Relaxed surfaces of Tl2Mg12Zn12Te13Se13 (R3)

Miller indices refer to the conventional cell with roughly a = 15.5 Å, c = 20.7 Å. A slab's termination, or an adsorbate's site, needn't be the most stable one. Unless it was free, the lattice is the bulk crystal's, which may come from another functional.

A (10-11) slab (12 Mg, 13 Se, 13 Te, 2 Tl and 12 Zn atoms), relaxed in r2SCAN with the first 20 atoms held:
52
Lattice="11.4009 0 0 -0.6977 11.3795 0 0 0 25.8598" pbc="T T F"
Te 9.261 0.365 10.892
Zn 7.818 9.211 10.965
Se 5.076 1.799 11.2
Te 1.122 3.049 11.643
Mg 3.541 10.752 11.592
Zn 0.342 0.499 11.872
Se 8.431 4.385 12.147
Mg 7.431 1.977 12.27
Zn 3.562 3.109 12.636
Te 4.446 5.637 12.763
Se 0.295 7.211 12.968
Mg 10.832 4.779 13.105
Te 7.728 8.36 13.457
Zn 7.021 5.83 13.551
Se 3.524 9.716 13.951
Mg 2.587 7.334 14.138
Zn 10.226 8.642 14.377
Te -0.463 11.159 14.384
Se 7.19 0.933 14.53
Mg 5.898 9.911 14.952
Se 11.038 0.009 7.021
Se 2.799 2.706 7.642
Te 10.144 3.989 8.005
Mg 1.777 0.572 8.23
Zn 9.98 1.552 8.521
Se 6.119 5.191 8.595
Te 1.953 6.491 8.739
Zn 1.192 3.968 9.049
Mg 10.039 10.021 9.013
Mg 4.728 3.189 9.101
Mg 8.39 5.265 9.719
Se 9.34 7.756 9.676
Te 5.385 9.431 9.881
Tl 4.47 6.766 10.025
Se 1.088 10.44 10.358
Mg 0.398 7.822 10.534
Te 3.554 2.319 15.161
Zn 1.97 11.147 15.321
Se 10.763 3.773 15.505
Mg 1.753 4.166 16.004
Te 6.959 4.937 16.064
Zn 6.034 2.326 16.171
Zn 9.502 5.58 16.341
Se 2.709 6.466 16.597
Mg 5.228 6.906 16.852
Tl 9.093 0.584 17.037
Te 10.065 7.964 16.989
Zn 1.185 8.261 17.273
Se 6.136 9.143 17.363
Te 1.972 10.583 17.921
Zn 4.544 10.821 18.031
Te 6.327 1.661 18.626

A (10-14) slab (36 Mg, 39 Se, 39 Te, 6 Tl and 36 Zn atoms), relaxed in r2SCAN with the first 65 atoms held:
156
Lattice="15.6221 0 0 0 19.3399 0 0 0 29.1177" pbc="T T F"
Mg 5.371 8.603 11.537
Se 14.937 10.985 11.573
Te 3.573 0.746 11.658
Se 3.628 10.503 11.688
Zn 9.534 17.263 11.821
Mg 9.587 7.529 11.952
Se 7.811 9.462 11.98
Zn 13.71 16.288 12.078
Te 7.811 19.202 12.161
Te 11.953 18.226 12.424
Mg 13.871 6.761 12.468
Se 11.921 8.473 12.525
Zn 2.534 15.284 12.466
Te 0.582 17.119 12.694
Mg 2.447 5.636 12.903
Se 0.676 7.493 12.931
Zn 6.662 14.367 12.884
Mg 6.531 4.8 13.133
Se 4.788 6.719 13.203
Zn 10.863 13.37 13.212
Te 4.87 16.286 13.174
Mg 10.903 3.858 13.482
Te 9.059 15.255 13.525
Se 8.97 5.619 13.576
Zn 15.001 12.195 13.661
Te 13.275 14.266 13.797
Mg 14.926 2.808 13.996
Se 13.266 4.778 13.98
Zn 3.513 11.357 13.99
Te 1.766 13.326 14.16
Mg 3.45 1.807 14.275
Se 1.68 3.686 14.402
Tl 7.811 10.451 14.538
Se 5.605 3.036 14.646
Te 5.858 12.519 14.652
Zn 12.066 9.35 14.823
Mg 12.136 19.22 15.035
Se 10.702 1.929 15.073
Te 10.423 11.455 15.063
Zn 0.598 8.394 15.25
Tl 7.811 1.062 15.266
Mg 0.664 18.193 15.307
Se 14.536 0.739 15.515
Zn 4.705 7.493 15.541
Te 14.421 10.358 15.465
Te 2.99 9.482 15.757
Mg 4.766 17.153 15.835
Se 3.023 19.096 15.842
Zn 9.057 6.426 15.896
Mg 9.081 16.152 16.206
Zn 13.301 5.611 16.326
Te 7.152 8.299 16.283
Mg 13.182 15.324 16.416
Te 11.384 7.467 16.536
Se 7.126 17.706 16.451
Se 11.44 17.223 16.566
Zn 1.723 4.644 16.699
Mg 1.776 14.25 16.831
Se 0 16.183 16.858
Zn 5.899 3.669 16.957
Te 0 6.583 17.039
Zn 10.345 2.665 17.345
Te 4.141 5.607 17.302
Mg 6.06 13.482 17.346
Se 4.11 15.194 17.403
Te 4.175 11.697 7.378
Se 4.142 1.902 7.632
Te 8.492 10.692 7.736
Zn 5.979 10.087 7.897
Se 8.387 0.869 8.007
Tl 1.117 2.091 8.039
Mg 5.934 0.327 8.204
Te 12.69 9.696 8.178
Zn 10.253 8.951 8.34
Se 12.59 19.268 8.372
Te 1.19 8.711 8.561
Mg 10.198 18.62 8.623
Se 1.078 18.278 8.734
Te 5.347 7.635 8.862
Zn 14.379 7.856 8.873
Tl 0.114 12.608 9.023
Mg 14.295 17.548 8.972
Se 5.336 17.313 9.133
Zn 2.807 6.818 9.168
Te 9.598 6.585 9.263
Mg 2.859 16.624 9.314
Zn 7.093 5.836 9.408
Se 9.535 16.265 9.476
Mg 7.088 15.578 9.611
Zn 4.155 2.764 9.848
Zn 11.549 4.937 9.844
Se 13.789 15.23 9.832
Te 13.993 5.548 9.883
Mg 4.198 12.455 9.962
Mg 11.397 14.608 10
Se 2.456 14.339 10.231
Zn 8.428 1.696 10.291
Te 2.314 4.601 10.28
Mg 8.414 11.498 10.385
Te 6.606 3.638 10.587
Zn 12.766 0.826 10.651
Se 6.613 13.351 10.66
Te 10.828 2.707 10.91
Mg 12.583 10.395 10.883
Se 10.799 12.348 10.986
Zn 1.106 19.173 11.078
Te 15.059 1.825 11.311
Mg 1.287 9.406 11.278
Zn 5.451 18.277 11.505
Te 8.384 4.529 17.641
Mg 10.264 12.475 17.662
Zn 14.415 1.584 17.818
Se 8.46 14.241 17.871
Te 12.699 3.651 18.059
Mg 14.372 11.384 18.082
Se 12.648 13.35 18.063
Zn 2.966 0.592 18.157
Te 1.204 2.607 18.377
Mg 2.995 10.497 18.404
Se 1.151 12.327 18.433
Zn 7.29 18.703 18.628
Te 5.451 1.672 18.727
Te 9.687 0.579 18.929
Mg 7.083 9.436 18.855
Se 5.42 11.455 18.853
Zn 11.537 17.923 18.952
Se 9.58 10.378 19.068
Mg 11.457 8.459 19.242
Tl 0.059 17.277 19.452
Tl 0.014 7.881 19.741
Zn 4.297 16.172 19.72
Te 13.677 19.261 19.711
Mg 8.046 2.484 19.82
Se 13.669 9.665 19.831
Mg 4.162 6.833 19.965
Zn 12.741 14.73 20.047
Zn 8.424 15.346 20.147
Te 2.641 18.231 20.104
Se 2.447 8.784 20.205
Mg 12.697 5.268 20.292
Mg 8.314 5.882 20.377
Zn 1.36 13.713 20.378
Mg 1.266 4.346 20.514
Se 6.517 7.682 20.486
Te 6.595 17.163 20.581
Zn 8.819 11.731 20.746
Se 10.728 6.666 20.829
Zn 5.452 12.875 20.814
Te 10.826 16.218 20.823
Mg 5.255 3.532 20.905
Se 14.962 5.792 21.298
Te 14.987 15.099 21.269
Se 3.395 4.985 21.576
Te 3.526 14.344 21.572
Se 7.571 3.86 21.779
Te 7.685 13.424 22.059

A (11-20) slab (24 Mg, 26 Se, 26 Te, 4 Tl and 24 Zn atoms), relaxed in r2SCAN with the first 42 atoms held:
104
Lattice="11.4009 0 0 1.3955 16.5506 0 0 0 29.4006" pbc="T T F"
Se 11.194 1.168 11.499
Te 6.257 9.315 11.777
Zn 1.356 2.972 11.856
Mg 8.116 11.493 11.942
Te 3.818 2.173 12.623
Mg 5.626 4.346 12.614
Se 10.408 10.6 12.709
Zn 11.878 12.608 12.667
Zn 9.572 5.441 13.143
Te 2.975 11.771 13.142
Mg 4.805 13.925 13.12
Se 8.004 3.55 13.23
Mg 2.282 6.931 13.725
Se 7.18 13.096 13.714
Te 0.601 4.66 13.808
Zn 8.698 15.067 13.791
Tl 0.406 0.525 14.389
Se 4.65 6.014 14.389
Tl 6.327 8.183 14.389
Te 11.167 14.443 14.389
Zn 3.976 0.947 15.011
Te 8.934 7.245 15.048
Mg 10.515 9.638 15.086
Se 4.211 15.382 15.075
Se 1.485 8.653 15.476
Zn 2.885 10.679 15.539
Te 6.471 0.308 15.59
Mg 8.048 2.621 15.669
Mg 7.162 12.23 16.14
Zn 0.505 3.631 16.302
Te 5.354 10.013 16.343
Se 10.255 1.893 16.595
Te 3.021 2.789 16.737
Se 9.482 11.316 16.746
Zn 11.058 13.242 16.711
Mg 4.715 5.05 16.83
Te 2.14 12.471 17.33
Se 7.116 4.299 17.413
Mg 3.97 14.589 17.435
Zn 8.715 6.172 17.495
Mg 1.518 7.67 17.875
Zn 7.839 15.664 17.946
Te 9.329 15.598 7.045
Se 3.087 7.27 7.125
Se 0.777 0.286 7.648
Te 7.2 8.408 7.592
Zn 4.661 8.815 7.662
Mg 9.734 0.839 7.882
Te 4.705 1.409 8.223
Zn 2.209 2.02 8.341
Mg 8.788 10.463 8.413
Se 11.197 9.792 8.474
Te 3.748 11.097 8.841
Mg 6.202 3.561 8.888
Se 8.717 3.004 8.969
Zn 1.172 11.614 8.989
Mg 3.165 6.499 9.446
Zn 9.417 14.637 9.385
Te 1.453 4.227 9.493
Mg 5.48 13.113 9.511
Zn 10.335 4.67 9.554
Se 7.939 12.544 9.592
Zn 7.06 7.423 10.01
Mg 2.233 15.872 10.012
Te 11.831 13.724 10.229
Se 5.495 5.52 10.299
Zn 4.729 0.528 10.725
Te 9.509 6.731 10.837
Se 4.59 15.072 10.8
Mg 11.32 8.947 10.884
Zn 3.699 10.019 11.33
Mg 8.775 1.906 11.399
Se 2.28 8.015 11.388
Te 8.547 16.207 11.374
Te 11.206 5.473 18.03
Se 6.332 13.721 18.038
Se 3.866 6.781 18.518
Te 10.302 14.98 18.572
Zn 5.325 8.775 18.779
Mg 10.591 0.706 18.869
Te 7.842 8.02 19.128
Mg 9.619 10.217 19.08
Se 2.99 16.279 19.127
Zn 3.13 1.724 19.22
Te 5.621 0.961 19.648
Se 11.986 9.363 19.567
Mg 7.387 3.135 19.793
Zn 2.178 11.24 19.764
Zn 11.232 4.191 20.486
Mg 4.201 5.193 20.503
Te 4.562 10.47 20.534
Mg 6.394 12.652 20.476
Zn 10.462 13.277 20.509
Se 9.686 2.339 20.551
Se 8.78 11.684 20.991
Te 2.287 3.348 21.103
Zn 8.138 6.287 21.09
Mg 3.28 14.625 21.068
Se 6.424 4.758 21.567
Te 1.274 12.869 21.715
Te 10.522 6.302 21.94
Se 5.431 14.267 22.185
Tl 11.08 9.815 22.486
Tl 4.771 0.487 22.667

A (11-20) slab (24 Mg, 26 Se, 26 Te, 4 Tl and 24 Zn atoms), relaxed in r2SCAN with the first 42 atoms held:
104
Lattice="11.4009 0 0 1.3955 16.5506 0 0 0 29.4006" pbc="T T F"
Se 11.194 1.168 11.499
Te 6.257 9.315 11.777
Zn 1.356 2.972 11.856
Mg 8.116 11.493 11.942
Te 3.818 2.173 12.623
Mg 5.626 4.346 12.614
Se 10.408 10.6 12.709
Zn 11.878 12.608 12.667
Zn 9.572 5.441 13.143
Te 2.975 11.771 13.142
Mg 4.805 13.925 13.12
Se 8.004 3.55 13.23
Mg 2.282 6.931 13.725
Se 7.18 13.096 13.714
Te 0.601 4.66 13.808
Zn 8.698 15.067 13.791
Tl 0.406 0.525 14.389
Se 4.65 6.014 14.389
Tl 6.327 8.183 14.389
Te 11.167 14.443 14.389
Zn 3.976 0.947 15.011
Te 8.934 7.245 15.048
Mg 10.515 9.638 15.086
Se 4.211 15.382 15.075
Se 1.485 8.653 15.476
Zn 2.885 10.679 15.539
Te 6.471 0.308 15.59
Mg 8.048 2.621 15.669
Mg 7.162 12.23 16.14
Zn 0.505 3.631 16.302
Te 5.354 10.013 16.343
Se 10.255 1.893 16.595
Te 3.021 2.789 16.737
Se 9.482 11.316 16.746
Zn 11.058 13.242 16.711
Mg 4.715 5.05 16.83
Te 2.14 12.471 17.33
Se 7.116 4.299 17.413
Mg 3.97 14.589 17.435
Zn 8.715 6.172 17.495
Mg 1.518 7.67 17.875
Zn 7.839 15.664 17.946
Te 9.337 15.59 7.039
Se 3.087 7.282 7.129
Se 0.778 0.286 7.648
Te 7.196 8.408 7.591
Zn 4.66 8.829 7.669
Mg 9.735 0.837 7.881
Te 4.706 1.409 8.224
Zn 2.212 2.019 8.341
Mg 8.787 10.461 8.412
Se 11.197 9.791 8.473
Te 3.747 11.102 8.844
Mg 6.204 3.559 8.89
Se 8.718 3.002 8.968
Zn 1.168 11.616 8.989
Zn 9.416 14.638 9.384
Te 1.453 4.226 9.49
Mg 3.165 6.496 9.45
Mg 5.484 13.117 9.511
Zn 10.334 4.669 9.552
Se 7.941 12.543 9.591
Zn 7.059 7.424 10.011
Mg 2.233 15.873 10.013
Te 11.831 13.725 10.229
Se 5.495 5.521 10.297
Zn 4.73 0.528 10.726
Te 9.509 6.731 10.836
Se 4.59 15.073 10.8
Mg 11.319 8.947 10.885
Zn 3.7 10.019 11.333
Mg 8.776 1.906 11.4
Se 2.28 8.016 11.387
Te 8.547 16.207 11.372
Te 11.206 5.471 18.033
Se 6.333 13.723 18.031
Se 3.869 6.783 18.518
Te 10.302 14.976 18.576
Zn 5.335 8.772 18.784
Mg 10.582 0.709 18.868
Te 7.849 8.015 19.141
Mg 9.623 10.217 19.081
Se 2.982 16.286 19.114
Zn 3.12 1.726 19.219
Se 11.991 9.365 19.564
Te 5.612 0.957 19.65
Mg 7.383 3.135 19.795
Zn 2.175 11.242 19.764
Zn 11.217 4.201 20.491
Mg 4.192 5.19 20.501
Te 4.567 10.479 20.528
Mg 6.406 12.65 20.465
Zn 10.472 13.276 20.519
Se 9.68 2.338 20.553
Se 8.787 11.684 20.994
Te 2.279 3.346 21.107
Zn 8.136 6.281 21.106
Mg 3.277 14.635 21.056
Se 6.412 4.752 21.567
Te 1.288 12.87 21.721
Te 10.497 6.257 22.015
Se 5.482 14.372 22.098
Tl 11.078 9.751 22.473
Tl 4.706 0.64 22.688

A (0001) slab (24 Mg, 26 Se, 26 Te, 4 Tl and 24 Zn atoms), relaxed in r2SCAN with the first 32 atoms held:
104
Lattice="15.6221 0 0 -7.8111 13.5292 0 0 0 28.4539" pbc="T T F"
Zn 8.96 0.26 13.211
Zn 4.759 1.309 13.157
Zn 0.622 2.567 13.153
Zn 12.109 3.467 13.157
Zn 3.556 5.639 13.211
Zn 10.917 7.63 13.211
Zn 6.565 8.754 13.157
Zn -5.899 11.707 13.153
Zn 5.277 12.784 13.153
Tl 7.811 4.51 13.342
Zn -0.598 6.685 13.264
Zn 2.321 9.668 13.264
Zn -1.723 10.705 13.264
Te 2.348 0.684 14.026
Te 13.856 1.691 14.026
Te 7.229 11.154 14.026
Te -2.99 5.852 14.13
Te 4.238 8.013 14.13
Te -1.247 13.193 14.13
Te 9.764 2.621 14.194
Te 5.199 3.763 14.194
Te 1.201 4.931 14.174
Te 8.47 7.145 14.194
Te -4.141 10.024 14.174
Te 2.941 12.104 14.174
Te 0 9.019 14.28
Mg 2.44 0.642 16.85
Mg 13.846 1.793 16.85
Mg 7.147 11.095 16.85
Mg -3.092 5.768 16.953
Mg 4.361 7.968 16.953
Mg -1.27 13.323 16.953
Te 1.51 7.685 7.119
Te 13.219 2.297 7.648
Te -0.427 9.554 7.765
Tl 15.383 0.228 8.498
Mg 11.709 1.154 9.711
Mg -1.382 3.887 9.75
Mg 1.589 7.266 9.796
Mg -1.962 8.416 9.909
Mg 0.575 11.22 9.909
Se 7.798 4.496 10.353
Mg 7.345 1.943 10.522
Mg 10.221 5.341 10.531
Mg 5.965 6.242 10.539
Se 9.143 0.213 10.562
Se 4.839 1.44 10.613
Se 11.008 7.722 10.628
Se 6.665 8.669 10.623
Mg 4.724 10.43 10.626
Se 0.586 2.456 10.678
Mg 2.928 3.177 10.695
Se 3.558 5.626 10.682
Se -0.673 6.379 10.73
Mg 9.151 9.425 10.731
Se -6.08 11.857 10.687
Se 5.376 12.799 10.67
Se 11.84 3.521 10.806
Se 2.374 9.588 10.801
Se -1.829 10.852 10.838
Mg -3.699 12.495 10.808
Mg 9.568 2.717 17.101
Mg 1.284 4.805 17.116
Mg 8.668 6.933 17.079
Mg -4.28 10.078 17.072
Mg 2.968 12.252 17.053
Mg 5.414 3.892 17.204
Se 7.801 13.519 17.524
Se 3.055 2.981 17.587
Se -1.161 4.181 17.583
Se 6.252 6.288 17.584
Se -2.796 8.182 17.61
Se 4.762 10.435 17.581
Se 0.592 11.805 17.625
Se 11.494 1.103 17.711
Se 7.166 2.152 17.699
Tl 0.088 8.865 17.702
Se 8.925 9.424 17.692
Se -3.617 12.492 17.651
Se 10.222 5.077 17.762
Se 2.618 6.646 18.219
Zn 4.552 9.764 19.925
Zn 2.832 2.452 19.982
Zn 6.669 6.348 20.022
Zn -2.921 12.671 20.04
Zn 10.952 1.556 20.117
Zn -1.159 4.288 20.114
Zn 1.41 7.673 20.061
Zn -2.578 8.308 20.081
Zn 8.837 8.749 20.065
Zn 0.568 11.629 20.112
Zn 7.221 2.116 20.268
Zn 10.239 5.198 20.392
Tl 14.373 0.501 20.464
Te -0.722 6.699 21.072
Te 2.32 9.847 21.122
Te -1.749 10.685 21.051
Te 8.981 0.414 21.249
Te 4.822 1.41 21.21
Te 0.67 2.747 21.248
Te 12.138 3.532 21.214
Te 6.504 8.663 21.191
Te 7.832 4.481 21.262
Te 10.769 7.65 21.264

A (0001) slab (24 Mg, 26 Se, 26 Te, 4 Tl and 24 Zn atoms), relaxed in r2SCAN with the first 32 atoms held:
104
Lattice="15.6221 0 0 -7.8111 13.5292 0 0 0 28.4539" pbc="T T F"
Zn 8.96 0.26 13.211
Zn 4.759 1.309 13.157
Zn 0.622 2.567 13.153
Zn 12.109 3.467 13.157
Zn 3.556 5.639 13.211
Zn 10.917 7.63 13.211
Zn 6.565 8.754 13.157
Zn -5.899 11.707 13.153
Zn 5.277 12.784 13.153
Tl 7.811 4.51 13.342
Zn -0.598 6.685 13.264
Zn 2.321 9.668 13.264
Zn -1.723 10.705 13.264
Te 2.348 0.684 14.026
Te 13.856 1.691 14.026
Te 7.229 11.154 14.026
Te -2.99 5.852 14.13
Te 4.238 8.013 14.13
Te -1.247 13.193 14.13
Te 9.764 2.621 14.194
Te 5.199 3.763 14.194
Te 1.201 4.931 14.174
Te 8.47 7.145 14.194
Te -4.141 10.024 14.174
Te 2.941 12.104 14.174
Te 0 9.019 14.28
Mg 2.44 0.642 16.85
Mg 13.846 1.793 16.85
Mg 7.147 11.095 16.85
Mg -3.092 5.768 16.953
Mg 4.361 7.968 16.953
Mg -1.27 13.323 16.953
Te 1.515 7.685 7.117
Te 13.222 2.297 7.652
Te -0.425 9.55 7.766
Tl 15.382 0.225 8.503
Mg 11.706 1.158 9.716
Mg -1.381 3.886 9.755
Mg 1.596 7.264 9.796
Mg -1.964 8.414 9.909
Mg 0.573 11.221 9.91
Se 7.798 4.492 10.26
Mg 7.35 1.957 10.503
Mg 10.203 5.334 10.515
Mg 5.978 6.228 10.526
Se 9.139 0.215 10.566
Se 4.843 1.439 10.616
Se 11.007 7.714 10.631
Se 6.664 8.664 10.626
Mg 4.725 10.426 10.625
Se 0.59 2.457 10.68
Mg 2.933 3.177 10.692
Se 3.565 5.626 10.685
Se -0.668 6.38 10.732
Mg 9.151 9.417 10.728
Se -6.079 11.85 10.689
Se 5.372 12.798 10.672
Se 11.84 3.527 10.809
Se 2.373 9.588 10.802
Se -1.831 10.85 10.841
Mg -3.699 12.496 10.803
Mg 2.967 12.251 17.049
Mg 9.571 2.715 17.087
Mg 1.289 4.803 17.109
Mg 8.662 6.935 17.066
Mg -4.285 10.072 17.063
Mg 5.418 3.884 17.18
Se 7.803 13.523 17.539
Se 3.057 2.979 17.597
Se -1.159 4.182 17.587
Se 6.248 6.282 17.585
Se -2.796 8.182 17.623
Se 4.763 10.436 17.586
Se 0.591 11.805 17.637
Se -3.617 12.485 17.649
Se 11.495 1.102 17.718
Se 7.169 2.149 17.706
Tl 0.09 8.866 17.677
Se 8.923 9.423 17.701
Se 10.218 5.078 17.763
Se 2.613 6.648 18.22
Zn 4.556 9.767 19.929
Zn 2.841 2.472 19.991
Zn 6.668 6.342 20.017
Zn -2.923 12.658 20.028
Zn 10.943 1.555 20.111
Zn -1.176 4.298 20.105
Zn 1.407 7.677 20.056
Zn -2.595 8.306 20.088
Zn 8.834 8.743 20.066
Zn 0.572 11.628 20.121
Zn 7.217 2.112 20.27
Zn 10.226 5.194 20.379
Tl 14.4 0.562 20.496
Te -0.724 6.708 21.081
Te 2.323 9.845 21.127
Te -1.748 10.682 21.066
Te 4.819 1.391 21.213
Te 12.134 3.532 21.214
Te 6.502 8.654 21.195
Te 8.98 0.415 21.26
Te 0.695 2.827 21.275
Te 7.826 4.476 21.267
Te 10.762 7.639 21.275
